Relaxed surfaces of PrTeIr (F-43m)

Miller indices refer to the conventional cell with roughly a = 6.7 Å. A slab's termination, or an adsorbate's site, needn't be the most stable one. Unless it was free, the lattice is the bulk crystal's, which may come from another functional.

A (110) slab (7 Ir, 7 Pr and 7 Te atoms), relaxed in r2SCAN+rVV10:
21
Lattice="4.725 0 0 0 6.6822 0 0 0 29.735" pbc="T T F"
Te 0 3.063 7.567
Pr 0 6.44 7.611
Ir 2.363 1.412 7.975
Pr 2.363 3.216 10.048
Te 2.363 6.464 9.974
Ir 0 5.083 10.151
Pr 0 0.181 12.43
Te 0 3.475 12.459
Ir 2.363 1.937 12.645
Te 2.363 0.226 14.868
Pr 2.363 3.632 14.868
Ir 0 5.388 14.868
Ir 2.363 1.937 17.09
Pr 0 0.181 17.305
Te 0 3.475 17.276
Ir 0 5.083 19.584
Pr 2.363 3.216 19.687
Te 2.363 6.464 19.761
Ir 2.363 1.412 21.76
Pr 0 6.44 22.124
Te 0 3.063 22.168

A (100) slab (10 Ir, 10 Pr and 10 Te atoms), relaxed in r2SCAN+rVV10:
30
Lattice="6.6822 0 0 0 6.6822 0 0 0 32.2654" pbc="T T F"
Ir 1.671 5.012 8.418
Pr 6.591 0.091 9.4
Pr 3.432 3.25 9.4
Te 0.01 3.351 9.51
Te 3.331 6.672 9.51
Ir 1.671 1.671 11.124
Ir 5.012 5.012 11.126
Te 6.661 0.018 12.765
Te 3.362 3.323 12.765
Pr 0.02 3.359 12.805
Pr 3.321 6.664 12.805
Ir 5.012 1.671 14.428
Ir 1.671 5.012 14.508
Te 3.329 0 16.133
Pr 6.667 0 16.133
Te 0.012 3.341 16.133
Pr 3.356 3.341 16.133
Ir 1.671 1.671 17.757
Ir 5.012 5.012 17.838
Pr 3.321 0.018 19.461
Pr 0.02 3.323 19.461
Te 3.362 3.359 19.501
Te 6.661 6.664 19.501
Ir 5.012 1.671 21.139
Ir 1.671 5.012 21.142
Te 3.331 0.01 22.755
Te 0.01 3.331 22.755
Pr 3.432 3.432 22.865
Pr 6.591 6.591 22.865
Ir 1.671 1.671 23.848

A (331) slab (10 Ir, 10 Pr and 10 Te atoms), relaxed in r2SCAN+rVV10 with the first 12 atoms held:
30
Lattice="4.725 0 0 2.3625 10.2979 0 0 0 30.1235" pbc="T T F"
Te 4.725 4.336 12.379
Ir 2.363 2.71 12.762
Pr 4.725 1.084 13.145
Te 2.363 8.13 13.912
Ir 4.725 6.504 14.295
Pr 2.363 4.878 14.678
Te 2.363 1.626 15.445
Ir 0 0 15.828
Pr 4.725 8.672 16.211
Te 4.725 5.42 16.978
Ir 2.363 3.794 17.361
Pr 4.725 2.168 17.744
Te 4.725 2.795 7.732
Ir 2.363 1.518 8.395
Pr 2.363 10.008 8.434
Te 2.363 6.888 9.334
Ir 4.725 5.478 9.938
Pr 2.363 3.748 10.044
Te 2.363 0.473 10.802
Ir 2.363 9.328 11.134
Pr 4.725 7.611 11.617
Te 2.363 9.205 18.596
Ir 4.725 7.79 18.966
Pr 2.363 5.971 19.3
Te 2.363 2.583 20.061
Ir 4.725 1.07 20.372
Pr 4.725 9.674 21.044
Ir 2.363 4.615 21.674
Te 4.725 6.381 21.677
Pr 4.725 3.137 22.36

A (210) slab (10 Ir, 10 Pr and 10 Te atoms), relaxed in r2SCAN+rVV10 with the first 12 atoms held:
30
Lattice="6.6822 0 0 -3.3411 7.4709 0 0 0 29.7547" pbc="T T F"
Pr 0 5.977 12.263
Te 3.341 5.977 12.263
Ir -1.671 3.735 13.01
Pr 0 1.494 13.757
Te 3.341 1.494 13.757
Ir 1.671 6.724 14.504
Te 0 4.483 15.251
Pr 3.341 4.483 15.251
Ir 1.671 2.241 15.998
Te 0 0 16.745
Pr 3.341 0 16.745
Ir -1.671 5.23 17.492
Te 3.348 4.291 7.769
Pr 0.015 4.454 7.82
Ir 5.187 2.283 8.787
Pr -3.187 7.378 9.133
Te 0.165 7.446 9.221
Ir 1.601 5.166 10.023
Te 0.071 2.935 10.765
Pr 3.368 2.945 10.78
Ir 1.538 0.72 11.462
Pr 0.1 3.002 18.329
Te 3.473 3.093 18.267
Ir 4.977 0.762 18.805
Pr 3.549 6.176 19.822
Te 0.277 6.06 19.894
Ir 1.905 3.782 20.253
Pr 3.841 1.777 21.286
Ir -1.3 7.318 21.53
Te 0.513 1.949 21.693
